Relaxed point defects in ScNbO4 (P2/c)

Each is one defect in a periodic cell, named by the atoms that it adds and removes. Nearby atoms may have rearranged, and its site needn't be the most stable one. Unless it was free, the lattice is the bulk crystal's, which may come from another functional.

One interstitial Br atom (BrNb12O48Sc12, net moment 1 μB), relaxed in r2SCAN with the lattice free:
73
Lattice="-5.0718 -5.7148 5.0744 -4.8677 5.6429 5.1897 5.2196 -0.1121 -20.5158" pbc="T T T"
O 4.034 -0.679 -18.366
Nb 2.74 1.705 -16.679
O 1.533 2.347 -15.218
O 1.576 -3.455 -15.06
O 1.415 -0.667 -14.895
Sc 0.217 -4.654 -14.074
Sc 0.211 1.057 -14.127
O -0.937 -0.733 -13.279
O -1.157 -3.501 -13.073
O -1.196 2.127 -13.089
O 1.542 -2.316 -12.481
O 1.282 0.481 -12.397
Sc 0.138 -1.146 -11.52
Nb -2.271 1.694 -11.472
O -1.077 -5.122 -10.744
O -0.978 0.552 -10.689
O -1.287 -2.315 -10.547
O -1.125 3.376 -10.477
O 1.255 -0.75 -9.766
O -3.45 -0.657 -9.609
Nb -2.231 -1.928 -8.907
Sc 0.066 0.854 -8.909
Nb -2.194 3.807 -8.897
O -1.401 -3.69 -8.181
O -0.984 -0.796 -8.104
O -1.248 2.105 -7.945
O -3.651 -2.538 -7.61
O -3.566 0.51 -7.077
O 1.215 0.558 -7.142
Nb -2.463 -4.143 -6.635
Sc -4.78 -1.191 -6.4
Nb -2.341 1.725 -6.305
Sc 0.022 -1.115 -6.211
O -1.939 -2.196 -6.08
O -1.015 0.629 -5.499
O -1.247 3.391 -5.318
O -3.557 -3.727 -4.89
O -3.38 2.108 -4.693
O -0.628 -2.433 -4.612
O -3.734 -0.88 -4.584
Nb -2.554 -2.31 -4.066
Sc -4.723 0.81 -3.824
Nb -2.285 3.871 -3.685
O -6.028 -0.795 -2.931
O -1.241 2.312 -2.76
Br -1.358 -0.521 -2.713
O -3.609 -2.391 -2.298
O -3.393 3.426 -2.087
O -3.804 0.694 -1.941
Nb -2.659 -3.983 -1.267
Sc -4.865 -1.17 -1.181
Nb -2.369 1.723 -1.199
O -6.068 0.576 -0.44
O -1.045 0.727 -0.271
O -3.637 -3.284 0.265
O -3.26 2.2 0.435
O -3.747 -0.594 0.51
O -3.572 5.161 0.583
Sc -4.878 -4.462 1.267
Nb -2.443 -1.693 1.335
Sc -4.87 1.149 1.252
O -6.106 -0.66 2.108
O -6.422 2.02 2.376
O -3.593 -2.172 2.893
O -3.458 3.48 2.888
O -3.772 0.709 3.036
Sc -4.967 -0.983 3.876
Sc -4.604 4.351 4.311
O -6.133 0.644 4.723
O -6.329 -2.208 4.828
O -6.271 3.394 4.986
Nb -7.378 -1.75 6.392
O -8.706 0.669 8.246
